Relaxed point defects in Cu2Al2Si5Se10 (C2)

Each is one defect in a periodic cell, named by the atoms that it adds and removes. Nearby atoms may have rearranged, and its site needn't be the most stable one. Unless it was free, the lattice is the bulk crystal's, which may come from another functional.

One interstitial Se atom (Al6Cu6Se31Si15, charge +2), loosely relaxed in r2SCAN+rVV10:
58
Lattice="0 -10.6641 0 8.0532 0 8.0945 -8.0728 -5.332 8.1123" pbc="T T T"
Si 1.344 -9.243 1.471
Se 0.025 -2.698 2.482
Se -0.04 -7.887 2.703
Cu 3.949 -4.095 4.04
Cu -1.337 -3.907 4.016
Al 1.201 -1.3 4.023
Al -3.91 -11.989 4.079
Cu -1.3 -9.424 4.069
Al 1.478 -6.63 4.077
Se -2.699 -7.927 5.412
Se -0.02 -5.341 5.444
Se 2.724 -2.544 5.408
Se 5.343 -10.675 5.452
Se 5.457 -5.192 5.504
Se 0.065 -10.583 5.615
Se 2.669 -8.037 5.596
Se -5.295 -5.183 5.581
Se -2.726 -2.758 5.569
Si -4.047 -9.39 6.641
Si 1.337 -3.91 6.626
Si -1.301 -12.057 6.726
Si -6.691 -6.558 6.743
Si 4.091 -6.623 6.712
Se -5.402 -13.398 8.13
Si -2.701 -10.706 8.095
Si 8.028 -10.544 8.113
Se -5.282 -7.958 8.079
Se -0.113 -7.967 8.125
Se 5.389 -7.958 8.05
Se -2.708 -7.159 8.143
Si 2.704 -5.221 8.065
Se -0.018 -2.737 8.057
Se 5.348 -2.657 8.137
Si -4.106 -12.058 9.455
Si 1.302 -6.571 9.453
Si 4.041 -3.906 9.547
Si 6.647 -1.297 9.453
Si -1.327 -9.41 9.553
Se -2.651 -13.407 10.599
Se -5.462 -10.587 10.586
Se 2.675 -8.042 10.558
Se -0.09 -5.19 10.623
Se 5.286 -10.536 10.662
Se 5.389 -5.36 10.728
Se 2.64 -13.235 10.777
Se 0.073 -10.708 10.768
Se -2.684 -7.952 10.796
Se -5.374 -5.343 10.77
Al -1.478 -11.997 12.117
Cu 1.338 -9.181 12.142
Al 3.833 -6.576 12.074
Cu -4.038 -14.55 12.156
Al -1.166 -6.568 12.233
Cu 1.322 -4.047 12.156
Se 0.025 -13.221 13.531
Se 2.601 -10.699 13.534
Se 0.002 -8.043 13.73
Si -1.383 -14.555 14.752

One interstitial Se atom (Al6Cu6Se31Si15, charge +4), loosely relaxed in r2SCAN+rVV10:
58
Lattice="0 -10.6641 0 8.0532 0 8.0945 -8.0728 -5.332 8.1123" pbc="T T T"
Se 0.097 -2.806 2.426
Se 0.124 -7.985 2.724
Se -2.708 -5.212 2.856
Cu -1.628 -9.3 3.822
Al 1.219 -1.332 3.96
Al 1.53 -6.456 4.058
Cu -1.222 -3.782 4.114
Al -3.964 -12.131 4.161
Se -0.153 -10.556 5.325
Se 2.636 -8.06 5.427
Se 2.744 -2.525 5.388
Se -5.392 -10.755 5.505
Se -2.67 -7.863 5.477
Se -0.004 -5.335 5.501
Se 5.471 -5.262 5.554
Se -5.42 -5.136 5.683
Se -2.739 -2.862 5.653
Si 3.972 -6.606 6.582
Si 1.353 -3.853 6.628
Si -1.326 -12.01 6.686
Si -4.049 -9.298 6.679
Si -6.687 -6.708 6.762
Se 4.864 -8.524 7.744
Se 0.075 -13.227 8.02
Si 2.673 -5.261 8.048
Se -5.419 -13.332 8.107
Si 8.037 -10.665 8.088
Si -2.676 -10.635 8.083
Se 0.122 -8.171 8.09
Se -5.372 -8.045 8.064
Se 5.418 -2.826 8.061
Si -4.069 -12.025 9.438
Si 1.271 -6.67 9.367
Si 6.68 -1.454 9.401
Si -6.632 -14.682 9.472
Si -1.277 -9.327 9.517
Si 4.01 -3.918 9.486
Se 5.545 -7.797 10.049
Se -2.623 -13.428 10.539
Se 5.159 -10.82 10.542
Se -0.067 -5.239 10.543
Se -5.405 -10.52 10.562
Se 0.07 -10.77 10.708
Se -2.691 -7.978 10.717
Se 2.711 -7.986 10.726
Se -5.315 -5.391 10.723
Se 2.601 -13.31 10.772
Cu -3.973 -14.6 12.096
Al -1.48 -12.015 12.08
Cu 1.365 -9.379 12.143
Al -1.19 -6.695 12.066
Cu -4.032 -9.4 12.154
Cu 1.237 -4.084 12.154
Al 3.801 -6.542 12.337
Se -2.7 -5.449 13.471
Se 0 -13.213 13.576
Se 0.028 -8.078 13.595
Si -1.304 -14.738 14.633

One interstitial Se atom (Al6Cu6Se31Si15, charge -2), loosely relaxed in r2SCAN+rVV10:
58
Lattice="0 -10.6641 0 8.0532 0 8.0945 -8.0728 -5.332 8.1123" pbc="T T T"
Si -1.284 -1.363 1.323
Se 0.036 -2.751 2.595
Se 0.124 -8.09 2.764
Se 2.635 -5.113 2.837
Se 2.603 -10.783 2.989
Al -3.863 -12.059 4.018
Cu -1.302 -9.455 4.082
Cu 4.043 -9.243 4.093
Al 1.435 -6.708 4.137
Cu -1.403 -3.969 4.069
Al 1.092 -1.354 4.236
Cu 4.103 -3.96 4.273
Se -2.712 -7.965 5.365
Se -0.069 -5.403 5.505
Se 5.522 -5.281 5.633
Se -2.818 -2.827 5.611
Se 2.665 -2.552 5.625
Se -0.097 -10.655 5.747
Se 2.679 -8.088 5.664
Si -4.083 -9.36 6.579
Si 1.29 -4.004 6.718
Si 4.12 -6.703 6.76
Si -1.444 -12.123 6.852
Si -6.12 -6.325 6.995
Se -5.482 -8.349 8.029
Se 5.467 -8.084 8.032
Si -7.945 -15.938 8.094
Si -2.779 -10.609 8.124
Se -0.076 -8.092 8.093
Si 2.699 -5.334 8.105
Se -4.551 -4.956 8.12
Se -0.143 -2.86 8.13
Se 5.518 -2.813 8.121
Se -5.939 -12.622 8.216
Si -6.362 -14.709 9.384
Si 1.268 -6.745 9.395
Si -4.301 -11.791 9.491
Si 4.105 -4.005 9.507
Si -1.404 -9.275 9.552
Se 2.68 -8.241 10.414
Se -2.883 -13.33 10.532
Se -0.167 -5.345 10.496
Se 2.698 -13.259 10.646
Se 5.38 -10.643 10.611
Se 5.477 -5.465 10.643
Se -0.062 -10.72 10.742
Se -2.736 -7.921 10.838
Al 3.913 -6.833 11.891
Cu 1.216 -4.054 11.88
Al -1.583 -12.026 12.075
Cu 1.247 -9.193 12.109
Al -1.122 -6.74 12.214
Se 2.757 -5.284 13.172
Se 0 -13.298 13.383
Se 2.666 -10.726 13.363
Se -2.667 -5.381 13.513
Se 0.168 -7.894 13.746
Si -1.296 -14.668 14.714

One interstitial Se atom (Al6Cu6Se31Si15, charge +1, atomic moments summing to 0.7 μB), relaxed in r2SCAN+rVV10:
58
Lattice="0 -10.6641 0 8.0532 0 8.0945 -8.0728 -5.332 8.1123" pbc="T T T"
Si 1.364 -9.262 1.463
Se 0.043 -2.723 2.468
Se -0.011 -7.905 2.688
Cu -1.264 -9.496 3.988
Cu -1.347 -3.898 4.009
Al 1.195 -1.307 4.012
Al -3.908 -11.97 4.07
Al 1.486 -6.639 4.084
Cu 3.936 -4.154 4.13
Se -2.691 -7.991 5.204
Se -5.412 -10.671 5.449
Se -0.035 -5.35 5.43
Se 2.691 -2.56 5.422
Se 5.362 -10.663 5.471
Se -5.268 -5.199 5.531
Se 0.073 -10.582 5.606
Se 2.651 -8.062 5.61
Se 5.44 -5.252 5.582
Se -2.716 -2.728 5.57
Si -3.984 -9.293 6.606
Si 1.31 -3.925 6.633
Si -1.298 -12.028 6.748
Si -6.656 -6.546 6.734
Si 4.072 -6.668 6.757
Se -5.375 -13.409 8.132
Si -2.7 -10.635 8.097
Si 8.046 -10.555 8.098
Se 5.364 -8.016 8.09
Se -5.22 -7.881 8.062
Se -0.177 -7.89 8.141
Se -2.719 -7.029 8.112
Si 2.681 -5.227 8.079
Se -0.039 -2.748 8.072
Se 5.372 -2.7 8.094
Si -4.1 -12.024 9.441
Si 6.663 -1.339 9.417
Si 1.263 -6.557 9.458
Si 4.032 -3.891 9.529
Si -1.4 -9.3 9.592
Se 2.638 -8.052 10.515
Se -2.664 -13.383 10.606
Se -5.455 -10.581 10.612
Se 5.303 -10.583 10.6
Se 5.371 -5.344 10.706
Se -0.112 -5.208 10.678
Se 2.636 -13.211 10.759
Se 0.022 -10.677 10.752
Se -5.358 -5.356 10.773
Se -2.691 -8.007 11.008
Al 3.833 -6.627 12.02
Al -1.482 -11.977 12.129
Cu 1.335 -9.202 12.137
Cu -4.034 -14.551 12.164
Cu 1.329 -4.026 12.152
Al -1.168 -6.627 12.283
Se 0.03 -13.205 13.539
Se 0.042 -8.057 13.77
Si -1.372 -14.546 14.767

One interstitial Se atom (Al6Cu6Se31Si15, charge -1, atomic moments summing to 0.7 μB), relaxed in r2SCAN+rVV10:
58
Lattice="0 -10.6641 0 8.0532 0 8.0945 -8.0728 -5.332 8.1123" pbc="T T T"
Se 0.043 -2.749 2.523
Se 0.099 -8.039 2.696
Se 2.653 -5.165 2.745
Se 2.646 -10.709 2.946
Al -3.862 -12.059 4.036
Cu -1.303 -9.402 4.068
Al 1.448 -6.706 4.1
Cu -1.354 -3.935 4.054
Cu 4.098 -4.003 4.203
Al 1.119 -1.38 4.154
Se -2.706 -7.934 5.412
Se 5.383 -0.05 5.414
Se -0.05 -5.401 5.472
Se 2.687 -2.572 5.54
Se 2.676 -8.081 5.638
Se 5.503 -5.273 5.622
Se -2.761 -2.811 5.612
Se -0.035 -10.635 5.666
Si -4.073 -9.367 6.588
Si 1.305 -3.994 6.679
Si -1.374 -12.087 6.813
Si 4.108 -6.694 6.757
Si -6.361 -6.525 6.942
Se -5.555 -8.443 8.033
Si -8.016 -15.941 8.1
Se -5.794 -12.771 8.123
Si -2.732 -10.61 8.105
Se -0.026 -8.086 8.114
Se 5.413 -8.084 8.052
Si 2.692 -5.316 8.095
Se -0.086 -2.823 8.102
Se 5.446 -2.769 8.123
Se -4.607 -5.223 8.248
Si -6.442 -14.691 9.383
Si 1.283 -6.714 9.419
Si 6.709 -1.343 9.428
Si -4.223 -11.853 9.457
Si 4.074 -3.987 9.518
Si -1.373 -9.273 9.55
Se -2.802 -13.362 10.517
Se 2.692 -8.15 10.52
Se -0.141 -5.309 10.533
Se 5.355 -10.618 10.641
Se 2.679 -13.259 10.691
Se 5.444 -5.417 10.693
Se -0.039 -10.714 10.751
Se -2.718 -7.92 10.827
Al 3.907 -6.732 12.004
Cu 1.24 -4.048 11.955
Al -1.572 -12.013 12.081
Cu 1.27 -9.217 12.128
Cu -3.981 -14.524 12.208
Al -1.145 -6.701 12.208
Se -0.018 -13.286 13.42
Se 2.669 -10.741 13.394
Se 2.705 -5.237 13.37
Se 0.111 -7.946 13.74
Si -1.341 -14.646 14.73

Cu in place of one Al atom (Al5Cu7Se30Si15, charge +2), relaxed in r2SCAN+rVV10:
57
Lattice="0 -10.6641 0 8.0532 0 8.0945 -8.0728 -5.332 8.1123" pbc="T T T"
Si -0.007 -10.598 0.048
Si 1.377 -9.278 1.486
Se 0.037 -2.728 2.513
Se 0.004 -7.935 2.747
Se -2.647 -5.369 2.697
Al 1.242 -1.326 4.033
Al -3.953 -11.988 4.114
Cu -1.373 -9.415 4.081
Al 1.513 -6.645 4.108
Cu -1.341 -3.876 4.073
Se 2.773 -2.57 5.424
Se -5.44 -10.636 5.487
Se -2.657 -7.902 5.462
Se 0.012 -5.329 5.459
Se -2.742 -13.405 5.624
Se 0.065 -10.585 5.569
Se 2.71 -8.104 5.614
Se -5.384 -5.233 5.554
Se 5.456 -5.249 5.577
Si -1.306 -12.003 6.742
Si -4.057 -9.237 6.69
Si 1.365 -3.911 6.659
Si -6.716 -6.669 6.779
Si 4.105 -6.671 6.763
Si -2.687 -10.612 8.118
Se 0.052 -8.125 8.101
Se -5.392 -8.014 8.105
Se 5.421 -7.981 8.103
Si 2.691 -5.279 8.107
Se 0.027 -2.68 8.07
Se -5.377 -13.373 8.172
Se 5.341 -2.702 8.155
Si 1.246 -6.682 9.425
Si -4.071 -12.01 9.474
Si -1.305 -9.284 9.549
Si 6.634 -1.335 9.479
Si 4.05 -3.968 9.575
Se -0.205 -5.268 10.498
Se -2.615 -13.396 10.607
Se 2.685 -8.044 10.626
Se -5.388 -10.556 10.674
Se 5.259 -10.584 10.66
Se 2.62 -13.332 10.827
Se 0.049 -10.67 10.805
Se -2.61 -7.902 10.789
Se -5.313 -5.362 10.785
Cu 1.215 -4.243 12.032
Cu -3.94 -9.341 12.129
Cu -3.968 -14.578 12.185
Al -1.445 -11.986 12.154
Cu 1.282 -9.126 12.232
Cu -1.127 -6.611 12.199
Al 3.884 -6.645 12.152
Se 0.063 -13.284 13.508
Se -2.618 -15.984 13.566
Se -0.114 -8.042 13.757
Si -1.351 -14.563 14.797

Cu in place of one Al atom (Al5Cu7Se30Si15, charge -2), relaxed in r2SCAN+rVV10:
57
Lattice="0 -10.6641 0 8.0532 0 8.0945 -8.0728 -5.332 8.1123" pbc="T T T"
Si 1.363 -9.298 1.458
Se 0.055 -2.716 2.508
Se -0.005 -7.928 2.705
Se -2.678 -5.363 2.697
Cu -1.314 -3.904 4.044
Al 1.237 -1.323 4.044
Al -3.887 -11.952 4.088
Cu -1.333 -9.411 4.066
Cu 4.063 -9.241 4.121
Al 1.503 -6.656 4.09
Se -2.639 -7.91 5.421
Se -0.009 -5.36 5.446
Se 2.733 -2.595 5.426
Se -5.37 -10.672 5.472
Se 5.419 -5.226 5.534
Se 5.353 -0.047 5.486
Se -2.693 -13.382 5.578
Se 0.075 -10.583 5.582
Se 2.667 -8.037 5.63
Se -5.325 -5.258 5.597
Si -4.015 -9.259 6.682
Si 1.345 -3.944 6.661
Si -1.293 -11.998 6.764
Si 4.102 -6.635 6.765
Si -2.661 -10.594 8.13
Se -5.298 -7.987 8.087
Se 5.42 -7.963 8.078
Si 2.681 -5.278 8.127
Se 5.405 -2.761 8.15
Se -0.038 -2.746 8.068
Se -5.344 -13.416 8.163
Se 0.017 -8.081 8.181
Si 6.686 -1.335 9.427
Si -4.065 -12.005 9.469
Si 1.241 -6.618 9.501
Si -1.377 -9.229 9.626
Si 4.034 -3.933 9.58
Se -2.667 -13.392 10.648
Se -5.459 -10.599 10.628
Se 5.332 -10.577 10.62
Se 2.703 -8.042 10.615
Se -0.078 -5.242 10.644
Se 2.667 -13.23 10.813
Se 0.017 -10.677 10.794
Se -2.72 -7.89 10.795
Se -5.346 -5.348 10.808
Cu -4.033 -9.384 12.101
Cu 1.329 -4.101 12.149
Al -1.45 -11.98 12.155
Cu 1.33 -9.183 12.2
Al 3.859 -6.658 12.152
Cu -1.203 -6.649 12.21
Se 0.026 -13.257 13.541
Se -0.064 -8.075 13.745
Si -1.418 -14.631 14.729
Si 1.341 -6.734 14.825
Si -0.009 -15.939 16.177

Cu in place of one Al atom (Al5Cu7Se30Si15, charge +1, atomic moments summing to 0.8 μB), relaxed in r2SCAN+rVV10:
57
Lattice="0 -10.6641 0 8.0532 0 8.0945 -8.0728 -5.332 8.1123" pbc="T T T"
Si -0.005 -10.585 0.04
Si 1.379 -9.273 1.489
Se 0.025 -2.714 2.522
Se 0.002 -7.917 2.734
Se -2.652 -5.377 2.697
Al 1.236 -1.322 4.04
Al -3.946 -11.987 4.125
Cu -1.371 -9.401 4.073
Al 1.51 -6.64 4.11
Cu -1.338 -3.894 4.074
Se 2.77 -2.557 5.426
Se -5.435 -10.65 5.499
Se -2.662 -7.894 5.452
Se 0.006 -5.344 5.468
Se -2.728 -13.4 5.62
Se 0.056 -10.58 5.567
Se 2.712 -8.081 5.605
Se -5.4 -5.241 5.56
Se 5.443 -5.238 5.572
Si 1.367 -3.915 6.647
Si -4.048 -9.241 6.688
Si -1.3 -12.001 6.75
Si -6.716 -6.687 6.798
Si 4.106 -6.668 6.77
Si -2.681 -10.605 8.116
Se 0.066 -8.139 8.106
Se -5.341 -7.986 8.115
Se 5.415 -7.993 8.099
Si 2.69 -5.269 8.105
Se 0.029 -2.688 8.067
Se -5.381 -13.369 8.168
Se 5.345 -2.706 8.16
Si 1.248 -6.677 9.424
Si -4.07 -12.004 9.469
Si 6.643 -1.326 9.473
Si -1.311 -9.275 9.561
Si 4.052 -3.968 9.58
Se -0.214 -5.287 10.512
Se -2.634 -13.384 10.619
Se 2.678 -8.034 10.628
Se -5.378 -10.555 10.682
Se 5.262 -10.589 10.664
Se -2.623 -7.852 10.739
Se 2.625 -13.327 10.831
Se 0.039 -10.688 10.79
Se -5.329 -5.363 10.791
Cu 1.213 -4.236 12.03
Cu -3.924 -9.305 12.106
Cu -3.967 -14.59 12.196
Al -1.452 -11.982 12.159
Cu 1.284 -9.157 12.218
Cu -1.1 -6.648 12.213
Al 3.873 -6.64 12.153
Se 0.045 -13.292 13.506
Se -2.63 -5.355 13.552
Se -0.084 -8.075 13.784
Si -1.371 -14.591 14.78

Cu in place of one Al atom (Al5Cu7Se30Si15, charge -1, atomic moments summing to 0.8 μB), relaxed in r2SCAN+rVV10:
57
Lattice="0 -10.6641 0 8.0532 0 8.0945 -8.0728 -5.332 8.1123" pbc="T T T"
Si 0.004 -10.592 0.009
Si 1.378 -9.292 1.481
Se 0.039 -2.711 2.506
Se -0.005 -7.925 2.71
Se -2.676 -5.363 2.695
Al 1.23 -1.319 4.037
Al -3.917 -11.973 4.1
Cu -1.358 -9.4 4.067
Al 1.506 -6.654 4.091
Cu -1.321 -3.901 4.052
Se -2.656 -7.893 5.432
Se 0.002 -5.355 5.45
Se 2.741 -2.577 5.417
Se -5.394 -10.663 5.48
Se 0.054 -10.583 5.569
Se 2.691 -8.062 5.606
Se -5.38 -5.258 5.585
Se 5.42 -5.231 5.553
Se -2.712 -2.732 5.589
Si 1.352 -3.927 6.649
Si -4.03 -9.247 6.683
Si -1.305 -12 6.752
Si -6.724 -6.721 6.771
Si 4.093 -6.653 6.763
Si -2.676 -10.597 8.12
Se 0.049 -8.108 8.146
Se -5.319 -7.992 8.107
Se 5.407 -7.979 8.088
Si 2.677 -5.273 8.115
Se -0.021 -2.722 8.058
Se -5.352 -13.406 8.171
Se 5.371 -2.728 8.158
Si -4.07 -11.999 9.471
Si 1.236 -6.636 9.469
Si 6.66 -1.321 9.453
Si -1.342 -9.256 9.59
Si 4.032 -3.944 9.578
Se -2.656 -13.379 10.637
Se -5.432 -10.579 10.65
Se 5.291 -10.576 10.642
Se 2.687 -8.024 10.621
Se -0.15 -5.245 10.586
Se 2.635 -13.269 10.815
Se 0.028 -10.689 10.787
Se -2.642 -7.886 10.793
Se -5.332 -5.358 10.808
Cu -3.986 -9.351 12.095
Cu 1.265 -4.137 12.102
Cu -3.963 -14.596 12.226
Al -1.456 -11.975 12.158
Cu 1.311 -9.182 12.194
Cu -1.065 -6.673 12.226
Al 3.858 -6.641 12.156
Se 0.037 -13.247 13.536
Se -2.63 -5.372 13.572
Se -0.068 -8.126 13.792
Si -1.386 -14.6 14.757

Cu in place of one Si atom (Al6Cu7Se30Si14, charge +1), relaxed in r2SCAN+rVV10:
57
Lattice="0 -10.6641 0 8.0532 0 8.0945 -8.0728 -5.332 8.1123" pbc="T T T"
Se -0.076 -2.56 2.2
Se 0.069 -8.088 2.424
Cu -1.327 -3.813 3.841
Cu -1.271 -9.41 3.942
Al 1.47 -6.734 3.896
Al 1.156 -1.359 3.907
Cu 4.018 -9.255 4.039
Cu 4.021 -4.208 4.045
Al -4.026 -11.935 4.098
Se -0.057 -5.363 5.181
Se 2.629 -2.684 5.29
Se -2.538 -7.901 5.364
Se 0.101 -10.594 5.495
Se 2.579 -8.082 5.533
Se -5.17 -5.144 5.514
Se -2.672 -2.679 5.459
Se 5.238 -0.103 5.455
Se -5.399 -10.633 5.614
Se 5.392 -5.296 5.656
Si 1.251 -4.022 6.534
Si -1.258 -12.004 6.681
Si -3.893 -9.233 6.666
Si 6.513 -9.435 6.813
Si 3.978 -6.717 6.754
Si -6.36 -6.507 6.878
Se -0.085 -2.83 7.976
Se -5.101 -13.563 8.072
Si -2.591 -10.636 8.116
Se 5.128 -8.17 8.115
Se -5.07 -7.905 8.131
Si 2.568 -5.308 8.08
Se 5.052 -2.585 8.066
Cu 8.049 -0.133 8.094
Se 0.036 -8.143 8.216
Si 6.343 -1.204 9.339
Si -6.514 -14.797 9.39
Si -3.997 -12.061 9.427
Si 1.235 -6.679 9.516
Si 3.874 -3.904 9.531
Si -1.278 -9.348 9.664
Se -5.408 -10.632 10.528
Se 5.362 -5.303 10.601
Se -2.6 -13.41 10.672
Se 5.15 -10.485 10.671
Se 2.642 -8.027 10.735
Se -0.106 -5.263 10.717
Se 2.518 -13.221 10.817
Se -5.259 -5.476 10.757
Se -2.643 -8.012 10.93
Se 0.04 -10.697 11.004
Al 3.988 -6.62 12.102
Cu 1.262 -4.031 12.245
Al -1.481 -12.067 12.299
Al -1.182 -6.67 12.311
Cu 1.293 -9.149 12.366
Se -0.058 -13.398 13.778
Se 0.062 -7.869 14.024

Cu in place of one Si atom (Al6Cu7Se30Si14, charge +3), relaxed in r2SCAN+rVV10:
57
Lattice="0 -10.6641 0 8.0532 0 8.0945 -8.0728 -5.332 8.1123" pbc="T T T"
Si 2.037 -8.923 2.129
Se 0.071 -2.766 2.444
Se 0.071 -7.993 2.703
Cu 3.769 -9.215 3.832
Cu -1.354 -3.832 4.011
Al -3.911 -11.959 4.051
Cu -1.35 -9.415 4.054
Al 1.453 -6.535 4.097
Cu 4.028 -4.073 4.106
Al 1.179 -1.401 4.095
Se 5.234 -10.659 5.307
Se -2.66 -7.904 5.44
Se -0.071 -5.288 5.434
Se -5.411 -10.727 5.491
Se 2.726 -2.591 5.482
Se -2.746 -13.379 5.569
Se 0.056 -10.588 5.564
Se 2.61 -8.041 5.572
Se 5.435 -5.268 5.606
Se -5.386 -5.232 5.612
Si -4.048 -9.273 6.643
Si -1.304 -12.013 6.737
Si 1.303 -3.927 6.684
Si 4.077 -6.699 6.751
Se -5.547 -8.138 8.023
Si -2.662 -10.587 8.087
Se 5.303 -8.152 8.071
Se 0.034 -8.094 8.144
Si 2.649 -5.317 8.097
Se 5.426 -2.855 8.135
Se -0.057 -2.715 8.086
Se -5.24 -13.462 8.288
Si -4.002 -11.94 9.487
Si -1.317 -9.293 9.548
Si 1.276 -6.693 9.459
Si 6.605 -1.446 9.47
Si 3.964 -3.987 9.584
Se 5.345 -10.576 10.564
Se -5.411 -10.538 10.638
Se 2.704 -8.048 10.648
Se -5.35 -5.673 10.633
Se -0.057 -5.2 10.585
Se -2.634 -13.381 10.671
Se 2.626 -13.212 10.74
Se -2.775 -7.973 10.724
Se 0.005 -10.727 10.799
Se 5.38 -5.345 10.767
Al -1.32 -6.596 11.996
Cu 1.373 -9.317 12.132
Cu 1.33 -4.027 12.148
Al -1.445 -12.012 12.231
Al 3.889 -6.638 12.153
Se -0.174 -8.075 13.574
Se 0.042 -13.317 13.655
Si -1.476 -14.649 14.726
Si 1.379 -6.811 14.675
Cu -0.931 -6.246 15.231

Cu in place of one Si atom (Al6Cu7Se30Si14, charge -1), relaxed in r2SCAN+rVV10:
57
Lattice="0 -10.6641 0 8.0532 0 8.0945 -8.0728 -5.332 8.1123" pbc="T T T"
Si -1.417 -1.319 1.424
Si 1.33 -9.287 1.472
Se 0.002 -2.656 2.642
Se -0.065 -7.925 2.686
Se -2.69 -5.256 2.76
Al 1.465 -6.618 4.024
Cu -1.223 -9.47 4.149
Al -3.935 -12.097 4.202
Cu -1.478 -3.686 4.209
Al 1.174 -1.211 4.196
Se -2.699 -7.907 5.413
Se 0.002 -5.32 5.388
Se 2.758 -2.615 5.352
Se 5.336 -0.04 5.383
Se 2.67 -8.031 5.531
Se 5.418 -5.253 5.517
Se -5.426 -5.256 5.571
Se -2.969 -13.531 5.81
Se 0.153 -10.432 5.769
Cu -1.375 -12.017 6.519
Si -4.109 -9.261 6.627
Si 4.085 -6.677 6.728
Si 1.362 -3.924 6.652
Si -2.706 -10.644 7.925
Se -5.477 -8.053 8.045
Se 5.324 -8.102 8.04
Se 0.099 -2.714 7.959
Se -5.435 -13.431 8.125
Si 8.007 -10.607 8.108
Se 0.029 -8.039 8.09
Si 2.706 -5.279 8.064
Se 5.379 -2.699 8.172
Si -4.073 -12.023 9.352
Si -1.351 -9.31 9.436
Si 1.279 -6.644 9.414
Si 4.001 -3.917 9.558
Se -2.654 -13.401 10.532
Se -5.435 -10.607 10.538
Se 2.704 -8.015 10.594
Se -0.103 -5.232 10.577
Se -0.009 -10.706 10.696
Se -2.727 -7.949 10.692
Se 2.609 -13.217 10.764
Se 5.31 -10.619 10.787
Se -5.404 -5.371 10.791
Cu -4.032 -14.543 12.095
Al -1.506 -11.989 12.075
Cu -4.045 -9.429 12.065
Cu 1.293 -9.228 12.083
Al -1.246 -6.662 12.102
Cu 1.287 -4.06 12.105
Al 3.855 -6.623 12.151
Se -0.017 -13.245 13.505
Se 2.586 -10.67 13.52
Se -0.101 -8.083 13.642
Si -1.395 -14.624 14.722
Si 1.281 -6.692 14.837

Cu in place of one Si atom (Al6Cu7Se30Si14, charge +2, atomic moments summing to 0.6 μB), relaxed in r2SCAN+rVV10:
57
Lattice="0 -10.6641 0 8.0532 0 8.0945 -8.0728 -5.332 8.1123" pbc="T T T"
Si -1.317 -1.504 1.393
Si 2.012 -8.862 2.126
Se 0.106 -2.846 2.558
Se 0.025 -7.958 2.695
Se -2.685 -5.373 2.713
Cu 3.725 -9.198 3.756
Al -3.885 -11.971 4.033
Cu -1.36 -9.419 4.042
Al 1.434 -6.546 4.09
Cu 4.028 -4.041 4.096
Cu -1.371 -3.892 4.082
Al 1.215 -1.393 4.11
Se 5.136 -10.58 5.18
Se -2.671 -7.918 5.429
Se -0.052 -5.313 5.49
Se 2.757 -2.57 5.515
Se -2.75 -13.375 5.596
Se 0.056 -10.581 5.558
Se 2.596 -8.042 5.551
Se 5.422 -5.274 5.574
Se -5.386 -5.257 5.679
Si -4.042 -9.311 6.615
Si -1.291 -12.011 6.741
Si 4.075 -6.709 6.736
Si 1.327 -3.918 6.697
Se -5.527 -8.231 8.025
Se 5.292 -8.147 8.038
Si -2.655 -10.583 8.069
Se 0.028 -8.078 8.134
Si 2.672 -5.314 8.094
Se -0.033 -2.698 8.093
Se 5.508 -2.905 8.164
Se -5.323 -13.397 8.256
Si -4.023 -11.927 9.448
Si 1.283 -6.685 9.449
Si -1.328 -9.274 9.537
Si 4.006 -3.997 9.577
Se 5.404 -10.642 10.545
Se -2.659 -13.376 10.609
Se -5.421 -5.654 10.567
Se -0.036 -5.196 10.587
Se -5.405 -10.541 10.652
Se 2.69 -8.045 10.653
Se -2.775 -7.948 10.715
Se 2.649 -13.254 10.76
Se -0.011 -10.713 10.779
Al -1.344 -6.551 12.012
Cu 1.314 -9.279 12.141
Al -1.465 -12.018 12.191
Al 3.85 -6.638 12.182
Cu 1.357 -4.069 12.18
Se 2.641 -10.731 13.529
Se 0 -13.317 13.59
Se -0.193 -8.01 13.576
Si -1.513 -14.696 14.673
Si 1.367 -6.826 14.785
Cu -0.77 -6.138 15.424

Cu in place of one Si atom (Al6Cu7Se30Si14, charge -2, atomic moments summing to 0.7 μB), relaxed in r2SCAN+rVV10:
57
Lattice="0 -10.6641 0 8.0532 0 8.0945 -8.0728 -5.332 8.1123" pbc="T T T"
Si 1.338 -9.262 1.445
Se -0.057 -7.895 2.649
Se 0.016 -2.666 2.582
Al 1.451 -6.63 4.046
Cu -1.261 -9.434 4.09
Cu -1.429 -3.772 4.124
Al 1.168 -1.202 4.137
Al -3.887 -12.107 4.174
Se -2.691 -7.91 5.401
Se -0.015 -5.337 5.401
Se 2.716 -2.597 5.369
Se 5.33 -0.024 5.392
Se 5.421 -5.251 5.542
Se 2.656 -8.046 5.558
Se -5.395 -5.254 5.574
Se 0.153 -10.448 5.657
Se -2.895 -2.868 5.713
Cu -1.349 -12.006 6.624
Si -4.076 -9.278 6.643
Si 4.062 -6.668 6.732
Si 1.32 -3.911 6.671
Si -2.679 -10.647 7.962
Se -5.455 -8.053 8.045
Se 5.329 -8.089 8.029
Se 0.066 -2.769 8.036
Se -5.405 -13.399 8.121
Si 8.016 -10.607 8.099
Se 0.003 -8.054 8.109
Si 2.675 -5.273 8.064
Se 5.372 -2.717 8.151
Si -4.082 -11.965 9.371
Si 1.26 -6.654 9.422
Si -1.393 -9.302 9.472
Si 3.994 -3.93 9.549
Si 6.634 -1.327 9.497
Se -2.682 -13.376 10.554
Se -5.449 -10.589 10.602
Se 2.678 -8.029 10.606
Se -0.099 -5.243 10.618
Se -0.025 -10.69 10.727
Se 5.299 -10.613 10.734
Se -2.744 -7.927 10.746
Se -5.389 -5.364 10.737
Se 2.619 -13.215 10.752
Se 5.355 -5.317 10.788
Cu -4.061 -14.545 12.098
Al -1.517 -11.98 12.086
Cu -4.054 -9.409 12.119
Cu 1.295 -9.24 12.123
Al -1.247 -6.667 12.137
Al 3.862 -6.635 12.142
Cu 1.315 -4.051 12.113
Se -0.016 -13.241 13.498
Se 2.63 -10.686 13.51
Se -0.095 -8.08 13.672
Si -1.385 -14.621 14.724
Si 1.308 -6.685 14.84
